Relaxed structures: Al0.3125Ga0.6875As0.6875Sb0.3125/In0.625Ga0.375As on InP(001)

Each layer is strained to the substrate's lattice, and an alloy is one quasirandom cell.

A superlattice of the two layers (Al8As42Ga23In17Sb6), relaxed in r2SCAN:
96
Lattice="8.3226 0 0 0 8.3226 0 0 0 35.0716" pbc="T T T"
Al 0.001 0.024 0.775
Ga 0.011 4.132 0.789
Al 4.166 0.002 0.858
Ga 4.158 4.162 0.855
As 2.051 0.018 2.161
As 6.277 0.014 2.192
As 2.055 4.148 2.183
As 6.276 4.15 2.172
Ga 6.344 6.224 3.533
Al 1.979 6.25 3.487
Ga 2.059 2.08 3.555
Ga 6.266 2.103 3.582
As 4.143 2.107 4.907
As 0.02 2.094 4.972
As 0.025 6.223 4.972
Sb 4.152 6.225 4.961
Ga 0.008 -0.001 6.316
Ga 4.162 0.127 6.332
Ga 4.072 4.043 6.425
Ga 0.087 4.154 6.393
Sb 2.091 0.031 7.886
Sb 6.237 0.034 7.885
As 2.085 4.117 7.886
Sb 6.238 4.125 7.887
Ga 2.17 6.144 9.305
Al 2.075 2.179 9.428
Al 6.117 6.237 9.419
Ga 6.258 2.085 9.496
As 0.022 2.092 10.829
As 4.149 2.1 10.822
Sb 0.021 6.235 10.825
As 4.12 6.229 10.836
Al 4.136 0.017 12.194
Ga 4.159 4.153 12.223
Al 0.025 0.122 12.287
Ga 0.001 4.057 12.276
As 2.105 0.048 13.623
As 6.219 0.038 13.577
As 2.083 4.133 13.608
As 6.238 4.137 13.601
Al 1.998 6.243 14.908
Ga 6.305 6.247 14.916
Ga 2.12 2.103 15.034
Ga 6.2 2.091 15.015
As 8.32 2.079 16.316
As 8.322 6.249 16.31
As 4.163 2.155 16.45
Sb 4.156 6.177 16.41
In 0.007 0.007 17.912
In 0.006 4.157 17.899
In 4.156 0.08 18.035
Ga 4.161 4.085 17.96
As 2.176 4.14 19.407
As 6.153 4.138 19.379
As 6.279 0.01 19.524
As 2.047 0.01 19.556
In 6.231 2.122 21.036
In 2.121 6.192 21.05
In 6.207 6.192 21.002
In 2.099 2.122 21.083
As 8.301 2.188 22.602
As 8.3 6.125 22.559
As 4.191 2.078 22.67
As 4.191 6.239 22.665
Ga 4.196 4.16 24.017
Ga 8.278 4.167 24.024
Ga 4.206 8.32 24.032
In 8.278 8.308 24.029
As 2.079 4.163 25.289
As 2.19 8.319 25.398
As 6.231 4.163 25.463
As 6.132 8.318 25.574
In 2.117 2.119 26.897
Ga 6.2 2.117 26.902
In 2.118 6.202 26.901
Ga 6.2 6.202 26.904
As 8.223 2.082 28.291
As 8.223 6.239 28.291
As 4.258 2.191 28.419
As 4.259 6.129 28.415
In 8.279 0 29.864
Ga 4.214 4.164 29.892
In 8.292 4.161 29.869
In 4.203 8.318 29.867
As 2.185 4.166 31.301
As 6.156 4.167 31.386
As 2.082 8.315 31.383
As 6.239 8.315 31.474
In 2.12 2.101 32.923
In 2.103 6.219 32.944
In 6.211 2.105 32.979
In 6.228 6.216 33.004
As 0.016 2.089 34.486
As 0.018 6.229 34.541
As 4.153 2.081 34.584
As 4.151 6.244 34.588
